Relaxed structures from a DFT study of SiPh(OMe)3 adsorbed on amorphous HfO2 with 6.7 OH per nm²

They can include metastable forms and reference structures, such as a clean host or a free molecule. Learned potentials proposed many of the starting structures, and made any amorphous part.

A slab (C9H42Hf56O129Si), relaxed in r2SCAN+rVV10 with the first 98 atoms held:
237
Lattice="15.2472 0 0 -0.319 15.6743 0 0 0 37" pbc="T T F"
H 7.604 2.005 5
H -0.179 9.842 5
O 8.225 2.324 5.655
O 0.442 10.161 5.655
H 1.45 0.731 6.021
H 4.524 0.803 6.006
H 8.914 8.568 6.021
H 11.988 8.641 6.006
O 8.821 7.727 6.479
O 1.038 15.564 6.479
O 3.826 1.022 6.627
O 11.291 8.86 6.627
H 10.919 1.131 6.691
H 3.136 8.968 6.691
O 7.547 5.319 6.869
O -0.236 13.156 6.869
O 5.129 7.232 7.066
O 12.593 15.069 7.066
Hf 7.816 3.453 7.209
H 10.625 4.383 7.22
Hf 0.033 11.29 7.209
H 2.842 12.22 7.22
O 5.897 3.012 7.3
O 10.089 3.586 7.311
O 13.361 10.85 7.3
O 2.306 11.423 7.311
O 10.721 0.922 7.61
Hf 7.031 7.106 7.559
O 2.938 8.759 7.61
Hf 14.495 14.944 7.559
O 2.511 3.734 7.75
O 9.975 11.571 7.75
O 11.856 6.194 7.916
Hf 10.344 7.409 7.914
O 4.073 14.031 7.916
Hf 2.561 15.247 7.914
Hf 4.123 2.649 7.981
H 1.353 7.215 7.958
Hf 11.587 10.486 7.981
H 8.817 15.052 7.958
O 14.827 1.235 8.287
O 7.044 9.072 8.287
O 0.89 6.638 8.578
O 8.354 14.475 8.578
O 14.596 4.25 8.751
Hf 4.214 7.455 8.782
O 6.813 12.088 8.751
Hf 11.678 15.292 8.782
O 8.764 6.704 8.932
O 0.981 14.541 8.932
Hf 10.463 2.474 9.042
Hf 2.68 10.312 9.042
O 3.262 1.059 9.13
O 8.433 2.797 9.117
Hf 1.417 4.688 9.109
O 10.726 8.896 9.13
O 0.65 10.634 9.117
Hf 8.881 12.526 9.109
Hf 13.088 5.505 9.356
O 3.423 5.713 9.389
O 6.07 6.754 9.431
Hf 5.305 13.342 9.356
O 10.887 13.55 9.389
O 13.534 14.591 9.431
O 11.571 4.074 9.567
O 3.788 11.911 9.567
O 12.37 1.489 9.836
Hf 14.381 2.308 9.78
O 4.587 9.326 9.836
Hf 6.598 10.145 9.78
O 4.514 3.097 9.872
O 11.978 10.934 9.872
O 10.217 0.44 9.973
O 13.995 7.212 9.951
O 2.434 8.277 9.973
O 6.212 15.049 9.951
O 1.076 2.909 10.215
O 8.54 10.746 10.215
O 6.831 4.718 10.661
Hf 7.788 6.702 10.7
Hf 0.68 7.495 10.69
O 14.295 12.555 10.661
Hf 0.005 14.54 10.7
Hf 8.144 15.332 10.69
Hf 4.758 4.939 10.828
Hf 12.222 12.776 10.828
Hf 2.804 2.056 10.92
Hf 10.268 9.893 10.92
O 0.854 5.526 10.956
O 8.318 13.363 10.956
O 11.955 6.266 11.061
O 4.172 14.104 11.061
O 10.081 2.694 11.168
Hf 8.046 3.218 11.179
O 13.575 4.257 11.203
O 2.298 10.531 11.168
Hf 0.263 11.055 11.179
O 5.792 12.095 11.203
O 1.741 0.345 11.337
O 14.596 0.884 11.262
O 7.283 1.347 11.333
O 9.203 8.187 11.337
O 6.816 8.723 11.261
O 14.741 9.183 11.33
O 9.195 5.192 11.549
O 1.405 13.025 11.543
O 3.049 4.082 11.598
Hf 11.304 4.393 11.633
O 10.515 11.913 11.599
Hf 3.524 12.23 11.629
Hf 11.374 0.891 11.745
Hf 3.589 8.729 11.747
O 4.586 6.869 11.791
Hf 13.144 7.806 11.762
O 12.052 14.7 11.791
Hf 5.358 15.624 11.797
O 4.237 1.271 12.147
O 11.676 9.075 12.165
O 9.636 0.076 12.473
O 12.131 2.625 12.494
O 1.842 7.914 12.467
O 4.354 10.464 12.491
Hf 14.953 4.73 12.604
O 14.531 6.725 12.61
Hf 7.182 12.563 12.602
O 6.799 14.569 12.597
O 7.347 6.662 12.729
O 14.813 14.495 12.733
O 5.155 4.573 12.916
O 12.621 12.399 12.919
Hf 0.573 0.928 12.984
Hf 8.041 8.767 12.992
O 2.183 2.272 13.218
O 7.892 3.579 13.243
O 9.654 10.11 13.245
O 0.105 11.407 13.246
O 14.927 2.761 13.251
O 7.15 10.601 13.25
O 10.705 4.808 13.531
O 2.911 12.638 13.517
Hf 3.083 4.21 13.583
Hf 10.552 12.043 13.585
Hf 12.937 14.521 13.747
O 11.824 0.535 13.835
O 1.384 5.268 13.8
Hf 8.743 5.513 13.759
Hf 5.473 6.69 13.75
O 4.027 8.379 13.838
O 8.863 13.102 13.799
Hf 0.968 13.347 13.771
H 14.998 7.141 13.927
H 7.223 14.948 13.923
O 5.981 1.403 14.002
O 13.408 9.218 14.014
Hf 3.67 1.016 14.132
Hf 13.129 2.306 14.145
O 13.423 4.484 14.11
O 9.448 7.582 14.07
Hf 5.353 10.158 14.142
O 5.661 12.347 14.108
O 1.659 15.426 14.067
Hf 11.141 8.857 14.172
O 4.472 14.924 14.153
O 12.241 7.078 14.337
O 14.259 0.577 14.409
Hf 6.193 3.431 14.369
Hf 2.197 7.283 14.376
O 6.465 8.421 14.393
Hf 13.659 11.25 14.373
Hf 9.656 15.113 14.376
O 3.736 5.94 14.619
O 11.205 13.778 14.625
O 4.125 3.019 14.8
O 0.126 7.391 14.845
O 11.585 10.861 14.828
O 6.82 5.376 14.859
O 14.276 13.202 14.867
O 7.583 15.187 14.855
Hf 11.882 5.261 15.098
Hf 4.106 13.14 15.06
H 0.508 3.291 15.474
O 11.988 3.094 15.714
O 9.773 5.304 15.711
O 4.207 10.973 15.685
O 2.018 13.174 15.693
Hf 6.28 0.336 15.777
Hf 13.732 8.143 15.808
O 10.091 0.669 15.949
H 11.26 2.507 15.997
O 2.314 8.455 15.987
H 3.475 10.409 15.995
O 4.213 0.856 16.204
O 6.669 2.456 16.167
O 14.157 10.275 16.16
H 0.893 1.011 16.35
O 11.677 8.695 16.259
C 0.999 3.15 16.432
H 9.33 0.715 16.548
H 9.383 5.761 16.461
H 1.682 13.628 16.487
H 4.105 1.751 16.553
O 13.038 6.206 16.621
H 1.541 8.515 16.569
O 5.073 14.161 16.645
H 1.258 5.258 16.747
H 11.613 9.573 16.652
C 1.223 1.87 16.928
H 7.146 2.637 16.981
H 14.646 10.446 16.968
H 14.551 13.973 16.997
C 1.433 4.263 17.146
H 13.465 5.818 17.385
H 4.521 14.419 17.406
O 7.385 0.42 17.476
O 14.857 8.241 17.495
C 14.857 14.439 17.934
O 1.047 14.517 17.938
H 7.232 15.256 17.916
H 14.407 15.433 18.005
H 15.052 7.507 18.079
C 1.868 1.679 18.159
C 2.088 4.093 18.36
H 14.52 13.836 18.78
O 3.381 15.108 18.817
Si 1.826 15.648 18.826
C 2.292 2.813 18.865
H 2.439 4.957 18.913
H 5.058 1.005 18.99
C 4.689 0.15 19.562
H 5.205 15.149 19.749
H 2.78 2.699 19.827
O 1.612 0.027 20.368
H 4.29 0.494 20.521
H 0.851 13.721 20.85
C 1.393 14.585 21.245
H 2.437 14.297 21.402
H 0.955 14.869 22.201

The free adsorbate (C9H14O3Si), relaxed in r2SCAN+rVV10:
27
C9H14O3Si
Si -0.726 0.332 -0.595
C 0.937 -0.315 1.639
C 2.052 -0.886 2.24
C 2.994 -1.554 1.468
C 2.82 -1.651 0.091
C 1.704 -1.08 -0.507
C 0.743 -0.402 0.256
H 0.205 0.207 2.245
H 2.187 -0.81 3.313
H 3.864 -1.999 1.936
H 3.554 -2.171 -0.513
H 1.578 -1.161 -1.582
C -2.156 -1.91 -0.696
O -1.626 -0.781 -1.374
H -2.794 -1.611 0.142
H -2.753 -2.479 -1.407
H -1.356 -2.552 -0.313
C -2.792 1.769 0.301
O -1.576 1.088 0.581
H -2.632 2.589 -0.403
H -3.175 2.175 1.237
H -3.537 1.089 -0.123
C 0.531 2.467 -1.571
O -0.312 1.348 -1.801
H 0.114 3.133 -0.81
H 1.528 2.151 -1.248
H 0.622 3.017 -2.507
